Relaxed structures: Pnma CaMnO3(001) on R3c BiAlO3(11-20)

1 cell of CaMnO3(001) on 1 of BiAlO3(11-20), with [100] along [1-10-1]; the film is strained by +2.8% and +1.7% in the plane and −1.6% along its normal. The learned potential PET-MAD placed the film on the substrate, for up to three pairs of terminations. DFT then relaxed up to 6 Å on each side of the interface, with the rest of the substrate held and the rest of the film rigid, and the same atoms of each slab alone.

The interface (14 Al, 14 Bi, 18 Ca, 18 Mn and 96 O atoms), relaxed in r2SCAN+rVV10:
160
Lattice="5.3878 0 0 0.0728 7.5934 0 0 0 56" pbc="T T F"
O 4.176 2.322 7.187
O 4.414 5.783 7.35
Bi 5.238 3.905 8.084
O 3.051 0.223 8.25
Bi 5.234 0.099 8.261
Al 3.12 2.039 8.649
Al 3.126 5.962 8.688
O 3.176 4.07 8.794
O 4.565 1.868 9.728
O 1.669 6.189 9.707
O 1.837 2.037 9.904
O 4.433 6.305 9.914
O 0.485 4.061 10.915
Al 0.309 2.127 11.124
Al 0.368 5.93 11.129
Bi 2.72 0.138 11.217
Bi 2.724 3.9 11.213
O 0.496 0.266 11.461
O 1.932 5.84 12.336
O 4.388 2.368 12.448
O 1.702 2.361 12.534
O 4.619 5.865 12.643
O 3.153 0.262 13.618
Bi 0.063 0.044 13.832
Al 3.023 2.116 13.832
Bi 0.099 3.841 13.832
Al 3.06 5.913 13.832
O 3.189 4.058 14.046
O 4.582 2.068 15.02
O 1.712 6.168 15.105
O 4.406 6.168 15.234
O 1.888 2.068 15.319
O 0.495 4.058 16.294
Bi 2.757 0.044 16.507
Al 0.329 2.116 16.507
Bi 2.793 3.841 16.507
Al 0.366 5.913 16.507
O 0.459 0.262 16.721
O 1.925 5.865 17.696
O 4.37 2.372 17.78
O 1.676 2.372 17.91
O 4.619 5.865 17.994
O 3.153 0.262 18.969
Bi 0.063 0.044 19.183
Al 3.023 2.116 19.183
Bi 0.099 3.841 19.183
Al 3.06 5.913 19.183
O 3.189 4.058 19.397
O 4.596 2.074 20.364
O 1.73 6.164 20.48
O 4.421 6.174 20.565
O 1.91 2.069 20.686
O 0.503 4.055 21.633
Bi 2.763 0.022 21.88
Al 0.33 2.129 21.863
Bi 2.797 3.819 21.864
Al 0.358 5.905 21.852
O 0.457 0.27 22.056
O 4.359 2.383 23.13
O 1.881 5.876 23.113
O 1.682 2.377 23.276
O 4.567 5.85 23.288
O 3.181 0.264 24.328
Bi 0.112 0.096 24.476
Bi 0.071 3.92 24.533
Al 2.998 2.133 24.568
Al 3.06 5.924 24.565
O 3.232 4.058 24.832
O 4.642 1.96 25.677
O 4.551 6.216 25.814
O 1.83 6.159 25.976
O 1.901 1.971 26.076
O 0.405 4.046 26.876
Ca 3.148 0.239 27.133
Mn 0.403 2.111 27.197
Ca 2.852 4.037 27.216
Mn 0.411 5.968 27.204
O 0.306 0.251 27.527
O 4.17 2.375 28.233
O 4.219 5.676 28.271
O 1.497 2.402 28.697
O 1.552 5.675 28.67
O 2.967 0.241 29.445
Ca 0.152 4.044 29.699
Mn 3.076 2.144 29.753
Mn 3.113 5.932 29.76
Ca 0.6 0.245 29.853
O 3.156 4.037 30.078
O 4.64 1.893 30.803
O 4.679 6.194 30.809
O 1.943 1.899 31.276
O 1.98 6.18 31.275
O 0.442 4.04 32.028
Ca 3.282 0.242 32.273
Mn 0.37 2.14 32.328
Mn 0.407 5.938 32.327
Ca 2.846 4.04 32.382
O 0.299 0.243 32.627
O 4.17 2.366 33.384
O 4.201 5.708 33.385
O 1.477 2.366 33.851
O 1.507 5.708 33.85
O 2.991 0.243 34.608
Mn 3.064 2.141 34.906
Ca 0.152 4.04 34.853
Mn 3.102 5.938 34.907
Ca 0.589 0.243 34.961
O 3.137 4.04 35.207
O 4.651 1.914 35.963
O 4.696 6.168 35.965
O 1.958 1.917 36.431
O 2.001 6.166 36.428
O 0.442 4.04 37.187
Ca 3.282 0.242 37.432
Mn 0.37 2.14 37.487
Ca 2.846 4.04 37.541
Mn 0.407 5.938 37.486
O 0.299 0.243 37.786
O 4.17 2.366 38.542
O 4.201 5.708 38.543
O 1.477 2.366 39.01
O 1.507 5.708 39.009
O 2.991 0.243 39.766
Ca 0.152 4.04 40.011
Ca 0.589 0.243 40.12
Mn 3.064 2.141 40.065
Mn 3.102 5.938 40.066
O 3.137 4.04 40.365
O 4.651 1.914 41.122
O 4.696 6.168 41.124
O 1.958 1.917 41.589
O 2.001 6.166 41.587
O 0.442 4.04 42.345
Ca 3.282 0.242 42.59
Mn 0.37 2.14 42.645
Mn 0.407 5.938 42.645
Ca 2.846 4.04 42.699
O 0.299 0.243 42.945
O 4.183 2.379 43.683
O 4.212 5.699 43.683
O 1.52 2.384 44.18
O 1.548 5.691 44.176
O 2.963 0.244 44.909
Ca 0.194 4.041 45.14
Mn 3.084 2.138 45.245
Mn 3.121 5.942 45.246
Ca 0.634 0.239 45.26
O 3.212 4.039 45.574
O 4.713 1.923 46.144
O 4.757 6.153 46.138
O 2.034 1.903 46.884
O 2.078 6.178 46.871
O 0.716 4.045 47.529
Mn 0.297 2.119 47.674
Mn 0.33 5.955 47.672
Ca 3.113 4.049 47.95
O 0.432 0.24 48.041
Ca 3.317 0.248 48.137
O 4.348 2.301 48.791
O 4.371 5.802 48.786

The strained slab of Pnma CaMnO3(001) alone (18 Ca, 18 Mn and 54 O atoms), relaxed in r2SCAN+rVV10:
90
Lattice="5.3878 0 0 0.0728 7.5934 0 0 0 35.84" pbc="T T F"
O 1.921 2.023 6.697
O 1.958 6.046 6.701
O 0.397 4.037 7.502
Ca 2.898 4.036 7.506
Ca 3.143 0.237 7.611
Mn 0.554 2.152 7.73
Mn 0.588 5.936 7.733
O 0.214 0.241 7.837
O 4.081 2.323 8.612
O 4.117 5.75 8.612
O 1.389 2.313 9.286
O 1.426 5.762 9.286
O 2.944 0.242 9.9
Ca 0.084 4.043 10.136
Mn 3.079 2.144 10.179
Mn 3.115 5.939 10.18
Ca 0.566 0.244 10.291
O 3.129 4.039 10.471
O 4.624 1.908 11.227
O 4.666 6.177 11.225
O 1.945 1.905 11.737
O 1.988 6.178 11.741
O 0.444 4.041 12.463
Ca 3.285 0.244 12.708
Mn 0.373 2.142 12.763
Ca 2.848 4.042 12.817
Mn 0.41 5.94 12.762
O 0.301 0.244 13.062
O 4.173 2.368 13.819
O 4.204 5.71 13.819
O 1.479 2.368 14.286
O 1.509 5.709 14.285
O 2.994 0.244 15.043
Mn 3.067 2.143 15.341
Ca 0.155 4.041 15.288
Mn 3.104 5.939 15.342
Ca 0.592 0.244 15.396
O 3.139 4.042 15.642
O 4.654 1.916 16.398
O 4.698 6.17 16.4
O 1.961 1.919 16.866
O 2.003 6.167 16.863
O 0.444 4.041 17.622
Ca 3.285 0.244 17.867
Mn 0.373 2.142 17.922
Mn 0.41 5.94 17.921
Ca 2.848 4.042 17.976
O 0.301 0.244 18.221
O 4.173 2.368 18.977
O 4.204 5.71 18.978
O 1.479 2.368 19.445
O 1.509 5.709 19.444
O 2.994 0.244 20.201
Ca 0.155 4.041 20.446
Mn 3.067 2.143 20.5
Mn 3.104 5.939 20.501
Ca 0.592 0.244 20.555
O 3.139 4.042 20.8
O 4.654 1.916 21.557
O 4.698 6.17 21.559
O 1.961 1.919 22.024
O 2.003 6.167 22.021
O 0.444 4.041 22.78
Ca 3.285 0.244 23.025
Mn 0.373 2.142 23.08
Ca 2.848 4.042 23.134
Mn 0.41 5.94 23.08
O 0.301 0.244 23.38
O 4.185 2.38 24.118
O 4.214 5.701 24.118
O 1.522 2.386 24.615
O 1.551 5.693 24.611
O 2.965 0.246 25.344
Ca 0.196 4.043 25.575
Ca 0.636 0.241 25.695
Mn 3.087 2.14 25.68
Mn 3.123 5.943 25.68
O 3.214 4.041 26.008
O 4.716 1.925 26.579
O 4.76 6.155 26.573
O 2.037 1.905 27.319
O 2.081 6.18 27.305
O 0.719 4.047 27.964
Mn 0.299 2.12 28.109
Mn 0.332 5.957 28.107
Ca 3.115 4.051 28.384
O 0.435 0.241 28.476
Ca 3.32 0.25 28.573
O 4.351 2.302 29.226
O 4.374 5.804 29.221

The interface (14 Al, 14 Bi, 18 Ca, 18 Mn and 96 O atoms), relaxed in r2SCAN+rVV10:
160
Lattice="5.3878 0 0 0.0728 7.5934 0 0 0 56" pbc="T T F"
O 2.088 2.393 7.184
O 1.519 5.845 7.365
O 3.318 0.109 8.039
Bi 0.89 3.89 7.973
Bi 0.171 0.002 8.422
Al 3.016 1.836 8.57
Al 2.897 6.042 8.62
O 2.832 4.226 8.885
O 4.528 1.928 9.564
O 4.516 6.167 9.687
O 1.822 1.906 9.938
O 1.698 6.447 9.893
O 0.555 4.067 10.881
Al 0.255 2.152 11.054
Al 0.34 5.932 11.138
Bi 2.764 3.925 11.186
Bi 2.682 0.223 11.322
O 0.401 0.295 11.489
O 4.4 2.397 12.43
O 1.914 5.855 12.377
O 1.726 2.326 12.529
O 4.619 5.865 12.656
O 3.153 0.262 13.631
Bi 0.063 0.044 13.845
Al 3.023 2.116 13.845
Bi 0.099 3.841 13.845
Al 3.06 5.913 13.845
O 3.189 4.058 14.058
O 4.582 2.068 15.033
O 1.712 6.168 15.118
O 4.406 6.168 15.247
O 1.888 2.068 15.332
O 0.495 4.058 16.306
Bi 2.757 0.044 16.52
Al 0.329 2.116 16.52
Bi 2.793 3.841 16.52
Al 0.366 5.913 16.52
O 0.459 0.262 16.734
O 1.925 5.865 17.709
O 4.37 2.372 17.793
O 1.676 2.372 17.923
O 4.619 5.865 18.007
O 3.153 0.262 18.982
Bi 0.063 0.044 19.196
Al 3.023 2.116 19.196
Bi 0.099 3.841 19.196
Al 3.06 5.913 19.196
O 3.189 4.058 19.41
O 4.569 2.073 20.42
O 1.711 6.176 20.462
O 1.865 2.06 20.645
O 4.419 6.173 20.607
O 0.517 4.061 21.655
Bi 2.798 3.864 21.844
Bi 2.75 0.079 21.884
Al 0.353 2.122 21.885
Al 0.378 5.923 21.878
O 0.492 0.257 22.12
O 1.972 5.801 23.025
O 1.786 2.395 23.181
O 4.483 2.328 23.28
O 4.655 5.828 23.4
O 3.088 0.245 24.292
Bi 0.143 3.971 24.504
Bi 0.052 0.167 24.588
Al 2.988 2.141 24.566
Al 3.041 5.919 24.558
O 3.248 4.054 24.85
O 1.559 6.162 25.702
O 1.554 1.922 25.765
O 4.295 1.865 26.002
O 4.32 6.262 26.027
O 0.25 4.045 26.862
Ca 2.829 0.253 27.115
Mn 0.365 2.106 27.193
Ca 3.254 4.018 27.232
Mn 0.396 5.959 27.195
O 0.444 0.242 27.547
O 1.962 5.659 28.242
O 1.913 2.427 28.271
O 4.59 2.388 28.677
O 4.638 5.688 28.679
O 3.088 0.241 29.436
Ca 0.589 4.033 29.702
Ca 0.075 0.243 29.849
Mn 3.037 2.143 29.759
Mn 3.073 5.932 29.754
O 2.999 4.039 30.081
O 1.46 1.886 30.81
O 1.501 6.182 30.803
O 4.157 1.892 31.276
O 4.198 6.181 31.271
O 0.312 4.036 32.027
Ca 2.786 0.24 32.272
Mn 0.346 2.138 32.326
Mn 0.383 5.936 32.327
Ca 3.296 4.036 32.381
O 0.382 0.24 32.626
O 1.94 2.368 33.383
O 1.971 5.71 33.382
O 4.634 2.368 33.849
O 4.664 5.71 33.85
O 3.077 0.24 34.606
Mn 3.039 2.138 34.906
Ca 0.601 4.036 34.851
Mn 3.077 5.935 34.905
Ca 0.091 0.24 34.96
O 3.005 4.036 35.206
O 1.446 1.908 35.964
O 1.49 6.162 35.962
O 4.14 1.91 36.427
O 4.183 6.159 36.429
O 0.312 4.036 37.186
Ca 2.786 0.24 37.43
Mn 0.346 2.138 37.485
Ca 3.296 4.036 37.539
Mn 0.383 5.936 37.486
O 0.382 0.24 37.785
O 1.94 2.368 38.542
O 1.971 5.71 38.541
O 4.634 2.368 39.008
O 4.664 5.71 39.008
O 3.077 0.24 39.765
Ca 0.601 4.036 40.01
Ca 0.091 0.24 40.118
Mn 3.039 2.138 40.065
Mn 3.077 5.935 40.064
O 3.005 4.036 40.364
O 1.446 1.908 41.122
O 1.49 6.162 41.12
O 4.14 1.91 41.585
O 4.183 6.159 41.588
O 0.312 4.036 42.344
Ca 2.786 0.24 42.589
Mn 0.346 2.138 42.643
Mn 0.383 5.936 42.644
Ca 3.296 4.036 42.698
O 0.382 0.24 42.944
O 1.929 2.376 43.682
O 1.958 5.697 43.681
O 4.593 2.385 44.175
O 4.621 5.692 44.179
O 3.106 0.238 44.908
Ca 0.56 4.035 45.139
Mn 3.02 2.134 45.244
Mn 3.057 5.938 45.244
Ca 0.047 0.243 45.258
O 2.929 4.037 45.572
O 1.384 1.923 46.136
O 1.428 6.152 46.143
O 4.063 1.898 46.869
O 4.107 6.173 46.883
O 5.425 4.03 47.528
Mn 0.423 2.121 47.671
Mn 0.457 5.957 47.672
Ca 3.029 4.027 47.948
O 0.248 0.243 48.04
Ca 2.751 0.235 48.136
O 1.77 2.274 48.785
O 1.793 5.775 48.79

The interface (14 Al, 14 Bi, 18 Ca, 18 Mn and 96 O atoms), relaxed in r2SCAN+rVV10:
160
Lattice="5.3878 0 0 0.0728 7.5934 0 0 0 56" pbc="T T F"
O 4.513 5.861 7.267
O 1.227 2.212 7.422
O 3.182 0.384 8.139
Bi 5.332 0.047 8.168
Bi 0.197 3.829 8.386
Al 2.711 2.104 8.461
O 3.005 3.985 8.482
Al 3.206 5.832 8.507
O 4.566 2.132 9.501
O 1.723 6.189 9.547
O 4.385 6.183 9.865
O 1.884 2.035 10.048
O 0.515 4.073 10.814
Bi 2.764 0.033 11.061
Al 0.294 2.102 11.052
Bi 2.787 3.825 11.132
Al 0.363 5.932 11.063
O 0.445 0.254 11.31
O 1.926 5.852 12.241
O 4.35 2.374 12.33
O 1.647 2.416 12.528
O 4.619 5.865 12.567
O 3.153 0.262 13.542
Bi 0.063 0.044 13.756
Al 3.023 2.116 13.756
Bi 0.099 3.841 13.756
Al 3.06 5.913 13.756
O 3.189 4.058 13.97
O 4.582 2.068 14.944
O 1.712 6.168 15.029
O 1.888 2.068 15.243
O 4.406 6.168 15.158
O 0.495 4.058 16.217
Bi 2.757 0.044 16.431
Al 0.329 2.116 16.431
Bi 2.793 3.841 16.431
Al 0.366 5.913 16.431
O 0.459 0.262 16.645
O 1.925 5.865 17.62
O 4.37 2.372 17.704
O 1.676 2.372 17.834
O 4.619 5.865 17.918
O 3.153 0.262 18.893
Bi 0.063 0.044 19.107
Al 3.023 2.116 19.107
Bi 0.099 3.841 19.107
Al 3.06 5.913 19.107
O 3.189 4.058 19.321
O 4.548 2.107 20.346
O 1.718 6.16 20.364
O 1.83 2.078 20.517
O 4.424 6.137 20.497
Bi 2.727 0.103 21.704
O 0.531 4.055 21.734
Al 0.352 2.096 21.788
Al 0.365 5.944 21.794
O 0.469 0.248 21.88
Bi 2.775 3.848 21.86
O 1.963 5.996 22.948
O 1.864 2.132 23.031
O 4.556 2.104 23.251
O 4.641 6.006 23.308
O 3.159 4.038 24.284
Bi 0.101 0.214 24.352
Al 3.005 2.141 24.485
Al 3.047 5.912 24.465
Bi 0.078 3.995 24.56
O 3.228 0.241 24.679
O 1.581 5.757 25.629
O 1.579 2.329 25.679
O 4.329 2.429 25.925
O 4.334 5.64 25.949
O 0.218 0.233 26.783
Ca 2.882 4.035 27.031
Ca 3.225 0.223 27.121
Mn 0.395 2.139 27.119
Mn 0.42 5.92 27.107
O 0.511 4.03 27.437
O 1.937 1.833 28.184
O 1.988 6.21 28.165
O 4.615 1.889 28.595
O 4.666 6.17 28.603
O 3.144 4.027 29.35
Ca 0.574 0.231 29.621
Mn 3.061 2.123 29.678
Mn 3.098 5.932 29.674
Ca 0.137 4.031 29.752
O 2.989 0.23 30.002
O 1.487 2.378 30.725
O 1.518 5.677 30.72
O 4.184 2.375 31.189
O 4.214 5.677 31.192
O 0.298 0.231 31.944
Mn 0.369 2.13 32.244
Ca 2.845 4.028 32.189
Mn 0.405 5.926 32.243
Ca 3.282 0.231 32.298
O 0.441 4.028 32.543
O 1.957 1.905 33.3
O 1.999 6.156 33.3
O 4.651 1.904 33.767
O 4.693 6.156 33.766
O 3.136 4.028 34.524
Ca 0.588 0.231 34.769
Mn 3.063 2.13 34.822
Mn 3.099 5.926 34.823
Ca 0.151 4.028 34.877
O 2.991 0.231 35.123
O 1.476 2.357 35.879
O 1.505 5.696 35.881
O 4.169 2.353 36.347
O 4.199 5.698 36.344
O 0.298 0.231 37.103
Ca 2.845 4.028 37.348
Mn 0.369 2.13 37.403
Mn 0.405 5.926 37.402
Ca 3.282 0.231 37.456
O 0.441 4.028 37.702
O 1.957 1.905 38.458
O 1.999 6.156 38.459
O 4.651 1.904 38.925
O 4.693 6.156 38.925
O 3.136 4.028 39.682
Ca 0.588 0.231 39.927
Mn 3.063 2.13 39.981
Ca 0.151 4.028 40.036
Mn 3.099 5.926 39.982
O 2.991 0.231 40.281
O 1.476 2.357 41.038
O 1.505 5.696 41.04
O 4.169 2.353 41.505
O 4.199 5.698 41.502
O 0.298 0.231 42.261
Ca 2.845 4.028 42.506
Ca 3.282 0.231 42.615
Mn 0.369 2.13 42.561
Mn 0.405 5.926 42.561
O 0.441 4.028 42.861
O 1.945 1.892 43.599
O 1.989 6.165 43.599
O 4.608 1.886 44.096
O 4.652 6.173 44.092
O 3.165 4.026 44.825
Ca 0.546 0.229 45.056
Mn 3.043 2.133 45.161
Ca 0.106 4.032 45.175
Mn 3.079 5.922 45.161
O 2.916 0.232 45.489
O 1.414 2.347 46.06
O 1.443 5.711 46.054
O 4.093 2.367 46.8
O 4.122 5.686 46.786
O 0.023 0.225 47.445
Mn 0.443 2.152 47.59
Mn 0.483 5.909 47.588
Ca 3.015 0.222 47.865
O 0.307 4.031 47.957
Ca 2.811 4.023 48.053
O 1.779 1.97 48.707
O 1.829 6.062 48.702
